Relaxed surfaces of Zr7Te (Fm-3m)

Miller indices refer to the conventional cell with roughly a = 9.0 Å. A slab's termination, or an adsorbate's site, needn't be the most stable one. Unless it was free, the lattice is the bulk crystal's, which may come from another functional.

A (100) slab (2 Te and 14 Zr atoms), relaxed in RPBE with the first 8 atoms held:
16
Lattice="6.4007 0 0 0 6.4007 0 0 0 21.789" pbc="T T F"
Te 0 0 6.338
Zr 3.2 0 6.343
Zr 0 3.2 6.343
Zr 3.2 3.2 6.38
Zr 1.6 1.6 8.513
Zr 4.801 1.6 8.513
Zr 1.6 4.801 8.513
Zr 4.801 4.801 8.513
Zr 3.2 0 10.771
Zr 0 3.2 10.771
Te 3.2 3.2 10.754
Zr 0 0 10.963
Zr 1.636 1.636 12.914
Zr 4.765 1.636 12.914
Zr 1.636 4.765 12.914
Zr 4.765 4.765 12.914

A (100) slab with H added as an adsorbate (1 H, 2 Te and 14 Zr atoms), relaxed in RPBE with the first 8 atoms held:
17
Lattice="6.4007 0 0 0 6.4007 0 0 0 21.789" pbc="T T F"
Zr 1.616 1.616 6.395
Zr 4.785 1.616 6.395
Zr 1.616 4.785 6.395
Zr 4.785 4.785 6.395
Zr 0 0 8.513
Zr 3.2 0 8.513
Zr 0 3.2 8.513
Te 3.2 3.2 8.513
Zr 1.614 1.607 10.776
Zr 4.786 1.607 10.776
Zr 1.614 4.779 10.766
Zr 4.787 4.779 10.766
Te 0 0.055 12.911
Zr 0 3.339 12.938
Zr 3.2 3.212 12.983
Zr 3.2 6.222 13.013
H 3.2 4.711 14.412

A (100) slab with H added as an adsorbate (1 H, 2 Te and 14 Zr atoms), relaxed in RPBE with the first 8 atoms held:
17
Lattice="6.4007 0 0 0 6.4007 0 0 0 21.789" pbc="T T F"
Te 0 0 6.338
Zr 3.2 0 6.343
Zr 0 3.2 6.343
Zr 3.2 3.2 6.38
Zr 1.6 1.6 8.513
Zr 4.801 1.6 8.513
Zr 1.6 4.801 8.513
Zr 4.801 4.801 8.513
Zr 3.2 0.013 10.767
Zr 0 3.193 10.769
Te 3.2 3.23 10.772
Zr 0 6.396 10.911
Zr 1.631 1.582 12.891
Zr 4.769 1.582 12.891
Zr 1.534 4.729 13.001
Zr 4.867 4.729 13.001
H 0 5.077 14.329

A (100) slab with H added as an adsorbate (1 H, 2 Te and 14 Zr atoms), relaxed in RPBE with the first 8 atoms held:
17
Lattice="6.4007 0 0 0 6.4007 0 0 0 21.789" pbc="T T F"
Te 0 0 6.338
Zr 3.2 0 6.343
Zr 0 3.2 6.343
Zr 3.2 3.2 6.38
Zr 1.6 1.6 8.513
Zr 4.801 1.6 8.513
Zr 1.6 4.801 8.513
Zr 4.801 4.801 8.513
Zr 3.2 0 10.745
Zr 0 3.2 10.745
Te 3.2 3.2 10.731
Zr 0 0 10.873
Zr 1.634 1.634 12.879
Zr 4.767 1.634 12.879
Zr 1.634 4.767 12.879
Zr 4.767 4.767 12.879
H 0 0 13.22

A (100) slab (2 Te and 14 Zr atoms), relaxed in RPBE with the first 8 atoms held:
16
Lattice="6.4007 0 0 0 6.4007 0 0 0 21.789" pbc="T T F"
Zr 1.616 1.616 6.395
Zr 4.785 1.616 6.395
Zr 1.616 4.785 6.395
Zr 4.785 4.785 6.395
Zr 0 0 8.513
Zr 3.2 0 8.513
Zr 0 3.2 8.513
Te 3.2 3.2 8.513
Zr 1.607 1.607 10.785
Zr 4.793 1.607 10.785
Zr 1.608 4.792 10.788
Zr 4.793 4.792 10.788
Zr 3.2 3.199 12.894
Te 0 0 12.951
Zr 3.2 0.004 12.967
Zr 0 3.2 12.967

A (100) slab with S added as an adsorbate (1 S, 2 Te and 14 Zr atoms), relaxed in RPBE with the first 8 atoms held:
17
Lattice="6.4007 0 0 0 6.4007 0 0 0 21.789" pbc="T T F"
Te 0 0 6.338
Zr 3.2 0 6.343
Zr 0 3.2 6.343
Zr 3.2 3.2 6.38
Zr 1.6 1.6 8.513
Zr 4.801 1.6 8.513
Zr 1.6 4.801 8.513
Zr 4.801 4.801 8.513
Te 3.2 3.2 10.702
Zr 3.201 0.001 10.758
Zr 0.001 3.201 10.758
Zr 0.001 0.001 10.939
Zr 1.681 1.681 12.898
Zr 4.722 1.681 12.896
Zr 1.681 4.722 12.896
Zr 4.72 4.72 12.895
S 0 0 13.933

A (100) slab with S added as an adsorbate (1 S, 2 Te and 14 Zr atoms), relaxed in RPBE with the first 8 atoms held:
17
Lattice="6.4007 0 0 0 6.4007 0 0 0 21.789" pbc="T T F"
Te 0 0 6.338
Zr 3.2 0 6.343
Zr 0 3.2 6.343
Zr 3.2 3.2 6.38
Zr 1.6 1.6 8.513
Zr 4.801 1.6 8.513
Zr 1.6 4.801 8.513
Zr 4.801 4.801 8.513
Te 3.201 3.201 10.728
Zr 3.2 0.001 10.804
Zr 0.001 3.2 10.804
Zr 0 0 10.859
Zr 1.584 1.584 13.006
Zr 4.816 1.583 13.005
Zr 1.583 4.816 13.005
Zr 4.817 4.817 13.004
S 3.202 3.202 14.362

A (100) slab (3 Te and 21 Zr atoms), relaxed in r2SCAN with the first 8 atoms held:
24
Lattice="6.3494 0 0 0 6.3494 0 0 0 26.2242" pbc="T T F"
Te 0 0 11.99
Zr 3.175 0 11.99
Zr 0 3.175 11.99
Zr 3.175 3.175 11.99
Zr 1.587 1.587 14.235
Zr 4.762 1.587 14.235
Zr 1.587 4.762 14.235
Zr 4.762 4.762 14.235
Zr 0 0 7.598
Zr 3.175 0 7.581
Zr 0 3.175 7.581
Te 3.175 3.175 7.628
Zr 1.574 1.574 9.747
Zr 4.775 1.574 9.747
Zr 1.574 4.775 9.747
Zr 4.775 4.775 9.747
Te 3.175 3.175 16.419
Zr 3.175 0 16.453
Zr 0 3.175 16.453
Zr 0 0 16.657
Zr 1.636 1.636 18.562
Zr 4.714 1.636 18.562
Zr 1.636 4.714 18.562
Zr 4.714 4.714 18.562

A (111) slab (3 Te and 21 Zr atoms), relaxed in r2SCAN with the first 8 atoms held:
24
Lattice="6.3494 0 0 -3.1747 5.4987 0 0 0 27.9606" pbc="T T F"
Zr 0 1.833 12.684
Te 3.175 1.833 12.684
Zr -1.587 4.582 12.684
Zr 1.587 4.582 12.684
Zr 1.587 0.916 15.276
Zr 4.762 0.916 15.276
Zr 0 3.666 15.276
Zr 3.175 3.666 15.276
Te 0 3.666 7.459
Zr 1.589 0.918 7.644
Zr 4.76 0.918 7.644
Zr 3.175 3.663 7.644
Zr 0 0 9.997
Zr -1.586 2.75 10.105
Zr 1.586 2.75 10.105
Zr 0 5.497 10.105
Te 0 0 17.797
Zr 3.175 0.017 17.9
Zr 1.602 2.741 17.9
Zr 4.747 2.741 17.9
Zr 0 1.757 20.354
Zr -1.653 4.62 20.354
Zr 1.653 4.62 20.354
Zr 3.175 1.833 20.581

A (331) slab (5 Te and 35 Zr atoms), relaxed in r2SCAN with the first 16 atoms held:
40
Lattice="6.3494 0 0 3.1747 13.8381 0 0 0 24.27" pbc="T T F"
Zr 1.587 2.549 10.59
Zr 4.762 2.549 10.59
Te 3.175 9.468 10.59
Zr 6.349 9.468 10.59
Zr 3.175 5.098 11.62
Zr 6.349 5.098 11.62
Zr 4.762 12.017 11.62
Zr 7.937 12.017 11.62
Te 3.175 0.728 12.65
Zr 6.349 0.728 12.65
Zr 4.762 7.647 12.65
Zr 7.937 7.647 12.65
Zr 1.587 3.277 13.68
Zr 4.762 3.277 13.68
Zr 3.175 10.196 13.68
Zr 6.349 10.196 13.68
Zr 6.349 8.801 7.541
Zr 1.62 1.703 7.685
Zr 4.73 1.703 7.685
Zr 3.175 8.712 7.674
Te 6.349 4.363 8.522
Zr 4.744 11.199 8.507
Zr 7.955 11.199 8.507
Zr 3.175 4.326 8.628
Zr 3.175 13.805 9.381
Zr 4.768 6.966 9.518
Zr 7.93 6.966 9.518
Zr 6.349 13.804 9.641
Zr 3.175 5.8 14.629
Te 6.349 5.862 14.687
Zr 4.792 12.736 14.663
Zr 7.907 12.736 14.663
Zr 4.804 8.455 15.636
Zr 7.895 8.455 15.636
Zr 3.175 1.498 15.652
Zr 6.349 1.571 15.939
Zr 1.519 4.024 16.632
Zr 4.831 4.024 16.632
Zr 6.349 10.992 16.582
Te 3.175 10.93 16.673

A (511) slab (6 Te and 42 Zr atoms), relaxed in r2SCAN with the first 16 atoms held:
48
Lattice="6.3494 0 0 -3.1747 16.4961 0 0 0 24.5044" pbc="T T F"
Zr 0 3.055 10.956
Te 3.175 3.055 10.956
Zr -1.587 11.303 10.956
Zr 1.587 11.303 10.956
Zr 0 6.11 11.82
Zr 3.175 6.11 11.82
Zr -1.587 14.358 11.82
Zr 1.587 14.358 11.82
Zr 1.587 0.916 12.684
Zr 4.762 0.916 12.684
Zr 0 9.165 12.684
Te 3.175 9.165 12.684
Zr 1.587 3.971 13.548
Zr 4.762 3.971 13.548
Zr 0 12.219 13.548
Zr 3.175 12.219 13.548
Te 0 7.268 7.652
Zr 3.175 7.528 7.68
Zr -1.466 15.474 7.733
Zr 1.466 15.474 7.733
Zr 0 10.256 8.377
Zr 1.64 2.111 8.524
Zr 4.709 2.111 8.524
Zr 3.175 10.327 8.466
Zr 1.613 5.199 9.283
Zr 4.736 5.199 9.283
Te 0 13.367 9.287
Zr 3.175 13.435 9.258
Zr 0 0.013 9.891
Zr -1.588 8.296 10.129
Zr 1.588 8.296 10.129
Zr 3.175 0.01 10.201
Zr 0 15.263 14.311
Te 3.175 15.299 14.292
Zr 1.596 7.032 14.382
Zr 4.753 7.032 14.382
Zr 0 1.846 15.322
Zr -1.615 10.05 15.266
Zr 1.615 10.05 15.266
Zr 3.175 1.741 15.354
Zr -1.615 13.217 15.944
Zr 1.615 13.217 15.944
Te 0 4.885 16.002
Zr 3.175 5.073 16.116
Zr -1.642 16.15 16.735
Zr 1.642 16.15 16.735
Zr 0 7.774 16.824
Zr 3.175 8.083 16.941

A (311) slab (4 Te and 28 Zr atoms), relaxed in r2SCAN with the first 12 atoms held:
32
Lattice="6.3494 0 0 -3.1747 10.5292 0 0 0 25.8295" pbc="T T F"
Zr 1.587 3.35 11.561
Zr 4.762 3.35 11.561
Zr 0 8.615 11.561
Te 3.175 8.615 11.561
Zr 0 0.957 12.915
Zr 3.175 0.957 12.915
Zr -1.587 6.222 12.915
Zr 1.587 6.222 12.915
Te 0 3.829 14.268
Zr 3.175 3.829 14.268
Zr -1.587 9.093 14.268
Zr 1.587 9.093 14.268
Zr 3.175 10.384 7.607
Zr 3.175 0.259 7.697
Zr 0 2.665 8.83
Zr -1.607 8.23 8.873
Zr 1.607 8.23 8.873
Te 3.175 2.881 9.018
Zr 0 5.758 10.215
Zr 3.175 5.823 10.171
Zr 1.589 0.48 10.278
Zr 4.76 0.48 10.278
Zr 0 6.729 15.529
Zr 1.583 1.459 15.563
Zr 4.766 1.459 15.563
Zr 3.175 6.647 15.757
Zr 1.538 4.347 16.83
Zr 4.811 4.347 16.83
Zr 3.175 9.448 16.886
Te 0 9.656 16.98
Zr -1.501 7.264 18.109
Zr 1.501 7.264 18.109

A (211) slab (6 Te and 42 Zr atoms), relaxed in r2SCAN with the first 16 atoms held:
48
Lattice="6.3494 0 0 0 15.5527 0 0 0 25.081" pbc="T T F"
Zr 0 0 11.166
Zr 3.175 0 11.166
Te 0 7.776 11.166
Zr 3.175 7.776 11.166
Zr 1.587 5.184 12.082
Zr 4.762 5.184 12.082
Zr 1.587 12.961 12.082
Zr 4.762 12.961 12.082
Zr 0 2.592 12.999
Te 3.175 2.592 12.999
Zr 0 10.368 12.999
Zr 3.175 10.368 12.999
Zr 1.587 0 13.915
Zr 4.762 0 13.915
Zr 1.587 7.776 13.915
Zr 4.762 7.776 13.915
Te 0 2.494 7.613
Zr 0 10.193 7.561
Zr 3.175 10.479 7.702
Zr 3.175 2.687 7.757
Zr 1.55 7.841 8.435
Zr 4.799 7.841 8.435
Zr 1.586 0.048 8.573
Zr 4.763 0.048 8.573
Zr 0 5.176 9.241
Zr 0 12.889 9.262
Zr 3.175 5.16 9.389
Te 3.175 12.998 9.418
Zr 1.585 2.613 10.307
Zr 4.764 2.613 10.307
Zr 1.581 10.376 10.263
Zr 4.768 10.376 10.263
Te 0 12.957 14.735
Zr 3.175 5.221 14.793
Zr 3.175 12.987 14.75
Zr 0 5.14 14.918
Zr 1.625 2.608 15.672
Zr 4.724 2.608 15.672
Zr 1.582 10.429 15.676
Zr 4.768 10.429 15.676
Zr 0 7.674 16.557
Zr 0 15.46 16.635
Te 3.175 7.844 16.681
Zr 3.175 15.463 16.808
Zr 1.562 13.009 17.333
Zr 4.787 13.009 17.333
Zr 1.632 5.242 17.375
Zr 4.717 5.242 17.375

A (511) slab (6 Te and 42 Zr atoms), relaxed in r2SCAN with the first 24 atoms held:
48
Lattice="6.3494 0 0 -3.1747 16.4961 0 0 0 26.2325" pbc="T T F"
Zr 1.587 3.971 10.956
Zr 4.762 3.971 10.956
Zr 0 12.219 10.956
Zr 3.175 12.219 10.956
Zr 1.587 7.026 11.82
Zr 4.762 7.026 11.82
Zr 0 15.274 11.82
Te 3.175 15.274 11.82
Zr 0 1.833 12.684
Zr 3.175 1.833 12.684
Zr -1.587 10.081 12.684
Zr 1.587 10.081 12.684
Te 0 4.888 13.548
Zr 3.175 4.888 13.548
Zr -1.587 13.136 13.548
Zr 1.587 13.136 13.548
Zr 0 7.943 14.412
Zr 3.175 7.943 14.412
Zr -1.587 16.191 14.412
Zr 1.587 16.191 14.412
Zr 1.587 2.749 15.276
Zr 4.762 2.749 15.276
Te 0 10.997 15.276
Zr 3.175 10.997 15.276
Zr 3.175 16.304 7.634
Zr 3.175 0.266 7.689
Zr 0 2.804 8.407
Te 3.175 3.096 8.504
Zr 0 6.06 9.345
Zr 3.175 6.13 9.332
Zr -1.613 14.411 9.266
Zr 1.613 14.411 9.266
Zr 0 9.091 10.1
Zr 1.59 0.92 10.169
Zr 4.759 0.92 10.169
Te 3.175 9.144 10.216
Zr 1.576 5.837 16.007
Zr 4.773 5.837 16.007
Zr 0 14.067 16.062
Zr 3.175 14.006 16.311
Zr -1.569 8.912 16.86
Zr 1.569 8.912 16.86
Zr 0 0.456 16.952
Te 3.175 0.677 17.02
Zr -1.532 11.907 17.713
Zr 1.532 11.907 17.713
Zr -1.494 15.001 18.532
Zr 1.494 15.001 18.532

A (221) slab (7 Te and 49 Zr atoms), relaxed in r2SCAN with the first 20 atoms held:
56
Lattice="6.3494 0 0 0 19.0481 0 0 0 25.4759" pbc="T T F"
Te 0 4.233 11.241
Zr 3.175 4.233 11.241
Zr 0 13.757 11.241
Zr 3.175 13.757 11.241
Zr 1.587 6.878 11.99
Zr 4.762 6.878 11.99
Zr 1.587 16.402 11.99
Zr 4.762 16.402 11.99
Zr 0 0 12.738
Zr 3.175 0 12.738
Zr 0 9.524 12.738
Te 3.175 9.524 12.738
Zr 1.587 2.646 13.486
Zr 4.762 2.646 13.486
Zr 1.587 12.17 13.486
Zr 4.762 12.17 13.486
Zr 0 5.291 14.235
Zr 3.175 5.291 14.235
Te 0 14.815 14.235
Zr 3.175 14.815 14.235
Zr 1.705 0.53 7.655
Zr 4.644 0.53 7.655
Zr 3.175 3.079 8.036
Te 0 12.712 8.347
Zr 0 3.05 8.362
Zr 3.175 12.668 8.445
Zr 1.511 5.786 9.067
Zr 4.839 5.786 9.067
Zr 1.627 15.299 9.113
Zr 4.722 15.299 9.113
Zr 0 8.399 9.58
Zr 3.175 8.523 9.829
Te 3.175 17.97 9.791
Zr 0 18.063 9.834
Zr 1.609 1.61 10.539
Zr 4.741 1.61 10.539
Zr 1.615 11.122 10.542
Zr 4.735 11.122 10.542
Zr 1.593 7.935 14.953
Zr 4.757 7.935 14.953
Zr 1.592 17.412 15.031
Zr 4.757 17.412 15.031
Zr 0 1.063 15.636
Zr 3.175 10.618 15.635
Te 3.175 1.068 15.748
Zr 0 10.629 15.891
Zr 1.599 3.757 16.339
Zr 4.75 3.757 16.339
Zr 1.571 13.326 16.49
Zr 4.778 13.326 16.49
Zr 3.175 6.398 17.06
Zr 0 15.888 17.058
Te 0 6.349 17.243
Zr 3.175 15.807 17.202
Zr 1.624 9.091 17.752
Zr 4.726 9.091 17.752

A (221) slab (7 Te and 49 Zr atoms), relaxed in r2SCAN with the first 24 atoms held:
56
Lattice="6.3494 0 0 0 19.0481 0 0 0 24.7276" pbc="T T F"
Zr 0 0 10.493
Zr 3.175 0 10.493
Zr 0 9.524 10.493
Te 3.175 9.524 10.493
Zr 1.587 2.646 11.241
Zr 4.762 2.646 11.241
Zr 1.587 12.17 11.241
Zr 4.762 12.17 11.241
Zr 0 5.291 11.99
Zr 3.175 5.291 11.99
Te 0 14.815 11.99
Zr 3.175 14.815 11.99
Zr 1.587 7.937 12.738
Zr 4.762 7.937 12.738
Zr 1.587 17.461 12.738
Zr 4.762 17.461 12.738
Zr 0 1.058 13.486
Te 3.175 1.058 13.486
Zr 0 10.582 13.486
Zr 3.175 10.582 13.486
Zr 1.587 3.704 14.235
Zr 4.762 3.704 14.235
Zr 1.587 13.228 14.235
Zr 4.762 13.228 14.235
Zr 0 8.562 7.541
Te 3.175 17.991 7.607
Zr 3.175 8.455 7.676
Zr 0 17.962 7.712
Zr 1.617 10.992 8.286
Zr 4.732 10.992 8.286
Zr 1.56 1.522 8.406
Zr 4.789 1.522 8.406
Zr 3.175 13.729 8.91
Te 0 4.226 8.972
Zr 3.175 4.216 9.095
Zr 0 13.813 9.097
Zr 1.589 6.917 9.701
Zr 4.76 6.917 9.701
Zr 1.571 16.391 9.789
Zr 4.778 16.391 9.789
Zr 3.175 6.292 14.91
Te 0 6.38 14.946
Zr 0 15.925 14.895
Zr 3.175 15.921 15.152
Zr 1.565 9.037 15.632
Zr 4.784 9.037 15.632
Zr 1.649 18.541 15.725
Zr 4.7 18.541 15.725
Zr 0 11.683 16.341
Zr 3.175 2.231 16.385
Te 3.175 11.629 16.518
Zr 0 2.225 16.706
Zr 1.539 14.393 17.018
Zr 4.81 14.393 17.018
Zr 1.481 4.775 17.099
Zr 4.869 4.775 17.099

A (311) slab (4 Te and 28 Zr atoms), relaxed in r2SCAN with the first 16 atoms held:
32
Lattice="6.3494 0 0 -3.1747 10.5292 0 0 0 24.4758" pbc="T T F"
Te 0 1.914 10.207
Zr 3.175 1.914 10.207
Zr -1.587 7.179 10.207
Zr 1.587 7.179 10.207
Zr 0 4.786 11.561
Zr 3.175 4.786 11.561
Zr -1.587 10.051 11.561
Zr 1.587 10.051 11.561
Zr 1.587 2.393 12.915
Zr 4.762 2.393 12.915
Te 0 7.658 12.915
Zr 3.175 7.658 12.915
Zr 0 0 14.268
Zr 3.175 0 14.268
Zr -1.587 5.265 14.268
Zr 1.587 5.265 14.268
Te 3.175 6.579 7.611
Zr 1.525 1.385 7.698
Zr 4.825 1.385 7.698
Zr 0 6.86 7.685
Zr 3.175 9.492 8.784
Zr 0 9.636 8.8
Zr 1.562 4.267 8.895
Zr 4.787 4.267 8.895
Te 3.175 2.875 15.535
Zr -1.573 8.113 15.605
Zr 1.573 8.113 15.605
Zr 0 2.997 15.692
Zr 1.58 0.551 16.722
Zr 4.769 0.551 16.722
Zr 3.175 5.665 16.812
Zr 0 5.916 16.915

A (110) slab (4 Te and 28 Zr atoms), relaxed in r2SCAN with the first 12 atoms held:
32
Lattice="6.3494 0 0 0 8.9793 0 0 0 27.6987" pbc="T T F"
Zr 1.587 2.245 12.262
Zr 4.762 2.245 12.262
Zr 1.587 6.735 12.262
Zr 4.762 6.735 12.262
Zr 0 0 13.849
Zr 3.175 0 13.849
Te 0 4.49 13.849
Zr 3.175 4.49 13.849
Zr 1.587 2.245 15.437
Zr 4.762 2.245 15.437
Zr 1.587 6.735 15.437
Zr 4.762 6.735 15.437
Zr 0 0 7.614
Zr 3.175 0 7.759
Zr 1.601 2.184 9.092
Zr 4.749 2.184 9.092
Zr 1.601 6.795 9.092
Zr 4.749 6.795 9.092
Zr 3.175 4.49 10.508
Zr 0 0 10.715
Zr 0 4.49 10.737
Te 3.175 0 10.76
Zr 0 0 16.931
Zr 0 4.49 16.962
Zr 3.175 4.49 17.018
Te 3.175 0 17.053
Zr 1.624 2.33 18.53
Zr 4.725 2.33 18.53
Zr 1.624 6.649 18.53
Zr 4.725 6.649 18.53
Zr 3.175 4.49 20.006
Te 0 4.49 20.092
